Relaxed structures: P213 RhSi(100) on P4/mmm NbIr(101)

3 cells of RhSi(100) on 5 of NbIr(101), with [010] along [10-1]; the film is strained by +2.6% and +1.7% in the plane and −1.4% along its normal. The learned potential PET-MAD placed the film on the substrate, for up to three pairs of terminations. DFT then relaxed up to 6 Å on each side of the interface, with the rest of the substrate held and the rest of the film rigid, and the same atoms of each slab alone.

The interface (30 Ir, 30 Nb, 30 Rh and 30 Si atoms), relaxed in r2SCAN+rVV10:
120
Lattice="0 4.7974 0 -14.2645 0 0 0 0 38.4" pbc="T T F"
Nb -11.411 0.374 7.503
Nb -8.558 0.374 7.503
Nb -5.705 0.374 7.503
Nb -2.852 0.374 7.503
Nb 0.001 0.374 7.503
Ir -12.834 2.772 7.695
Ir -9.981 2.772 7.695
Ir -7.128 2.772 7.695
Ir -4.275 2.772 7.695
Ir -1.422 2.772 7.695
Ir -12.838 0.454 9.723
Ir -9.985 0.454 9.723
Ir -7.132 0.454 9.723
Ir -4.279 0.454 9.723
Ir -1.427 0.454 9.723
Nb -11.412 2.817 9.947
Nb -8.56 2.817 9.947
Nb -5.707 2.817 9.947
Nb -2.854 2.817 9.947
Nb -0.001 2.817 9.947
Ir -12.838 2.107 12.168
Ir -9.985 2.107 12.168
Ir -7.132 2.107 12.168
Ir -4.279 2.107 12.168
Ir -1.426 2.107 12.168
Nb -11.412 4.505 12.168
Nb -8.559 4.505 12.168
Nb -5.706 4.505 12.168
Nb -2.853 4.505 12.168
Nb 0 4.505 12.168
Nb -11.412 1.404 14.462
Nb -8.559 1.404 14.462
Nb -5.706 1.404 14.462
Nb -2.853 1.404 14.462
Nb 0 1.404 14.462
Ir -12.838 3.803 14.462
Ir -9.985 3.803 14.462
Ir -7.132 3.803 14.462
Ir -4.279 3.803 14.462
Ir -1.426 3.803 14.462
Ir -1.448 0.665 16.749
Nb -0.011 3.001 16.729
Ir -12.828 0.65 16.77
Ir -4.298 0.644 16.762
Ir -10.028 0.695 16.764
Ir -7.118 0.659 16.764
Nb -8.559 3.017 16.786
Nb -5.728 3.034 16.76
Nb -2.857 3.049 16.785
Nb -11.41 3.123 16.795
Nb -8.597 0.061 18.828
Ir -4.292 2.402 18.947
Nb -0.058 4.744 18.91
Ir -12.874 2.411 18.956
Nb -2.839 0 19.067
Ir -1.429 2.32 19.13
Ir -10.068 2.524 19.055
Nb -5.64 4.747 19.08
Nb -11.438 0.092 19.264
Ir -7.145 2.349 19.291
Rh -13.941 1.111 21.147
Si -8.47 3.367 21.066
Si -3.819 3.423 21.092
Si -13.115 3.515 21.088
Rh -9.331 0.975 21.159
Rh -4.607 0.992 21.229
Si -2.124 1.215 21.492
Si -6.97 0.999 21.715
Rh -1.325 3.626 21.673
Si -11.643 1.056 21.906
Rh -10.744 3.44 21.897
Rh -6.11 3.446 21.906
Si -14.082 0.141 23.332
Rh -3.555 2.546 23.308
Rh -13.166 2.632 23.346
Si -9.27 0.08 23.381
Si -4.516 0.069 23.388
Rh -8.383 2.498 23.35
Si -1.27 2.606 24.093
Rh -11.706 0.133 24.2
Rh -6.959 0.107 24.223
Rh -2.184 0.126 24.196
Si -10.805 2.544 24.172
Si -6.048 2.531 24.156
Rh -14.092 1.087 25.582
Rh -9.343 1.056 25.6
Rh -4.576 1.078 25.577
Si -8.412 3.441 25.626
Si -13.182 3.479 25.636
Si -3.647 3.454 25.615
Si -11.669 1.061 26.442
Si -6.914 1.061 26.442
Si -2.159 1.061 26.442
Rh -10.729 3.463 26.485
Rh -5.974 3.463 26.485
Rh -1.219 3.463 26.485
Si -14.034 0.151 27.902
Si -9.279 0.151 27.902
Si -4.524 0.151 27.902
Rh -13.134 2.545 27.861
Rh -8.379 2.545 27.861
Rh -3.624 2.545 27.861
Rh -11.707 0.175 28.685
Rh -6.952 0.175 28.685
Rh -2.197 0.175 28.685
Si -10.799 2.521 28.731
Si -6.044 2.521 28.731
Si -1.289 2.521 28.731
Rh -14.036 1.032 30.141
Rh -9.281 1.032 30.141
Rh -4.527 1.032 30.141
Si -13.222 3.414 30.262
Si -8.467 3.414 30.262
Si -3.713 3.414 30.262
Si -11.65 1.149 30.902
Si -6.895 1.149 30.902
Si -2.141 1.149 30.902
Rh -10.855 3.452 30.876
Rh -6.101 3.452 30.876
Rh -1.346 3.452 30.876

The strained slab of P213 RhSi(100) alone (30 Rh and 30 Si atoms), relaxed in r2SCAN+rVV10:
60
Lattice="0 4.7974 0 -14.2645 0 0 0 0 23.04" pbc="T T F"
Rh -13.999 1.032 6.641
Rh -9.244 1.032 6.641
Rh -4.49 1.032 6.641
Si -13.226 3.546 6.677
Si -8.471 3.546 6.677
Si -3.716 3.546 6.677
Si -11.614 1.011 7.286
Si -6.86 1.01 7.286
Si -2.105 1.011 7.286
Rh -10.825 3.427 7.389
Rh -6.07 3.427 7.389
Rh -1.316 3.427 7.389
Si -14.07 0.134 8.819
Si -9.316 0.134 8.819
Si -4.561 0.134 8.819
Rh -13.154 2.551 8.85
Rh -8.399 2.551 8.85
Rh -3.644 2.551 8.85
Si -10.819 2.545 9.643
Si -6.064 2.545 9.643
Si -1.309 2.545 9.643
Rh -11.724 0.14 9.67
Rh -6.969 0.14 9.67
Rh -2.214 0.14 9.67
Rh -14.114 1.041 11.083
Rh -9.36 1.042 11.083
Rh -4.605 1.041 11.083
Si -13.201 3.448 11.112
Si -8.446 3.448 11.112
Si -3.692 3.448 11.112
Si -11.705 1.043 11.926
Si -6.95 1.043 11.926
Si -2.195 1.043 11.926
Rh -10.765 3.446 11.969
Rh -6.01 3.446 11.969
Rh -1.255 3.446 11.969
Rh -13.17 2.528 13.345
Rh -8.415 2.528 13.345
Rh -3.66 2.528 13.345
Si -14.07 0.134 13.386
Si -9.315 0.134 13.386
Si -4.56 0.134 13.386
Rh -11.743 0.158 14.168
Rh -6.988 0.158 14.168
Rh -2.233 0.158 14.168
Si -10.834 2.504 14.215
Si -6.08 2.504 14.215
Si -1.325 2.504 14.215
Rh -14.072 1.015 15.624
Rh -9.317 1.015 15.624
Rh -4.562 1.015 15.624
Si -13.258 3.397 15.746
Si -8.503 3.397 15.746
Si -3.749 3.397 15.746
Si -11.686 1.131 16.386
Si -6.931 1.131 16.386
Si -2.176 1.131 16.386
Rh -10.891 3.435 16.36
Rh -6.136 3.435 16.36
Rh -1.382 3.435 16.36
